Relaxed structures: Fm-3m Ca(110) on I4/mmm NbPd3(112)

5 cells of Ca(110) on 4 of NbPd3(112), with [001] along [1-10]; the film is strained by −0.8% and −1.1% in the plane and +0.5% along its normal. The learned potential PET-MAD placed the film on the substrate, for up to three pairs of terminations. DFT then relaxed up to 6 Å on each side of the interface, with the rest of the substrate held and the rest of the film rigid, and the same atoms of each slab alone.

The interface (Ca30Nb24Pd72), relaxed in r2SCAN+rVV10:
126
Lattice="0 5.5102 0 -19.4204 0 0 0 0 36" pbc="T T F"
Pd -17.525 0.001 6.551
Pd -12.67 0.001 6.551
Pd -7.815 0.001 6.551
Pd -2.959 0.001 6.551
Pd -15.133 1.378 6.615
Pd -10.277 1.378 6.615
Pd -5.422 1.378 6.615
Pd -0.567 1.378 6.615
Pd -15.132 4.139 6.619
Pd -10.277 4.139 6.619
Pd -5.422 4.139 6.619
Pd -0.567 4.139 6.619
Nb -17.498 2.757 6.782
Nb -12.643 2.757 6.782
Nb -7.787 2.757 6.782
Nb -2.932 2.757 6.782
Nb -15.98 5.51 8.782
Nb -11.125 5.51 8.782
Nb -6.27 5.51 8.782
Nb -1.415 5.51 8.782
Pd -18.391 1.377 8.884
Pd -13.536 1.377 8.884
Pd -8.681 1.377 8.884
Pd -3.825 1.377 8.884
Pd -15.942 2.754 8.868
Pd -11.087 2.754 8.868
Pd -6.232 2.754 8.868
Pd -1.377 2.754 8.868
Pd -18.389 4.133 8.885
Pd -13.534 4.133 8.885
Pd -8.679 4.133 8.885
Pd -3.824 4.133 8.885
Pd -19.256 0 11.133
Pd -14.4 0 11.133
Pd -9.545 0 11.133
Pd -4.69 0 11.133
Pd -16.828 1.378 11.133
Pd -11.973 1.378 11.133
Pd -7.118 1.378 11.133
Pd -2.263 1.378 11.133
Nb -19.256 2.755 11.133
Nb -14.4 2.755 11.133
Nb -9.545 2.755 11.133
Nb -4.69 2.755 11.133
Pd -16.828 4.133 11.133
Pd -11.973 4.133 11.133
Pd -7.118 4.133 11.133
Pd -2.263 4.133 11.133
Nb -17.696 0.001 13.355
Nb -12.854 0.002 13.357
Nb -7.996 0.002 13.37
Nb -3.132 0.001 13.375
Pd -15.287 1.381 13.403
Pd -10.419 1.382 13.391
Pd -5.561 1.382 13.388
Pd -0.72 1.38 13.394
Pd -17.706 2.756 13.369
Pd -12.844 2.756 13.379
Pd -7.994 2.757 13.384
Pd -3.147 2.757 13.376
Pd -15.288 4.133 13.402
Pd -10.42 4.132 13.392
Pd -5.561 4.132 13.39
Pd -0.72 4.133 13.394
Pd -11.285 0.006 15.643
Pd -6.421 0.008 15.632
Pd -18.528 1.364 15.607
Pd -13.711 1.373 15.623
Pd -13.712 4.144 15.619
Pd -18.528 4.154 15.607
Pd -16.141 0.005 15.733
Pd -1.561 0.005 15.707
Pd -8.865 1.38 15.66
Pd -3.979 1.373 15.662
Nb -16.155 2.76 15.72
Nb -11.288 2.758 15.707
Nb -6.453 2.757 15.666
Nb -1.612 2.759 15.651
Pd -8.867 4.139 15.657
Pd -3.981 4.143 15.663
Pd -0.035 2.76 17.686
Pd -14.526 2.762 17.834
Pd -4.953 2.756 17.819
Nb -14.639 0.007 17.873
Nb -9.747 0.006 17.852
Nb -4.843 0.007 17.858
Nb -0.027 0.01 17.895
Pd -12.17 1.324 17.912
Pd -7.281 1.326 17.926
Pd -9.74 2.761 17.947
Pd -12.171 4.195 17.897
Pd -7.277 4.189 17.908
Pd -17.043 1.356 18.059
Pd -2.412 1.361 18.067
Pd -17.047 4.169 18.055
Pd -2.409 4.163 18.062
Ca -11.672 2.787 20.15
Ca -15.663 2.783 20.184
Ca -7.882 2.792 20.154
Ca -3.915 2.788 20.162
Ca -0.112 2.786 20.194
Ca -17.522 0.031 21.093
Ca -2.058 0.034 21.095
Ca -5.98 0.042 21.369
Ca -13.613 0.036 21.487
Ca -9.791 0.043 21.677
Ca -15.664 2.804 23.722
Ca -3.973 2.805 23.698
Ca -0.109 2.805 23.696
Ca -11.773 2.804 23.763
Ca -7.846 2.805 23.752
Ca -17.586 0.051 25.625
Ca -13.702 0.051 25.625
Ca -9.818 0.051 25.625
Ca -5.934 0.051 25.625
Ca -2.05 0.051 25.625
Ca -15.65 2.799 27.564
Ca -11.766 2.799 27.564
Ca -7.882 2.799 27.564
Ca -3.998 2.799 27.564
Ca -0.114 2.799 27.564
Ca -17.597 0.044 29.474
Ca -13.713 0.044 29.474
Ca -9.829 0.044 29.474
Ca -5.945 0.044 29.474
Ca -2.061 0.044 29.474

The strained slab of Fm-3m Ca(110) alone (Ca30), relaxed in r2SCAN+rVV10:
30
Lattice="0 5.5102 0 -19.4204 0 0 0 0 23.04" pbc="T T F"
Ca -15.669 2.817 6.639
Ca -11.785 2.817 6.641
Ca -7.901 2.818 6.639
Ca -4.017 2.817 6.64
Ca -0.133 2.817 6.642
Ca -17.61 0.063 8.582
Ca -13.726 0.063 8.582
Ca -9.842 0.063 8.581
Ca -5.958 0.062 8.581
Ca -2.074 0.063 8.582
Ca -15.667 2.819 10.507
Ca -11.783 2.819 10.508
Ca -7.899 2.819 10.507
Ca -4.015 2.819 10.507
Ca -0.131 2.819 10.508
Ca -17.612 0.065 12.499
Ca -13.728 0.065 12.499
Ca -9.844 0.065 12.499
Ca -5.96 0.065 12.499
Ca -2.076 0.065 12.499
Ca -15.677 2.814 14.437
Ca -11.793 2.814 14.437
Ca -7.908 2.814 14.437
Ca -4.024 2.814 14.437
Ca -0.14 2.814 14.437
Ca -17.623 0.058 16.348
Ca -13.739 0.058 16.348
Ca -9.855 0.058 16.348
Ca -5.971 0.058 16.348
Ca -2.087 0.058 16.348
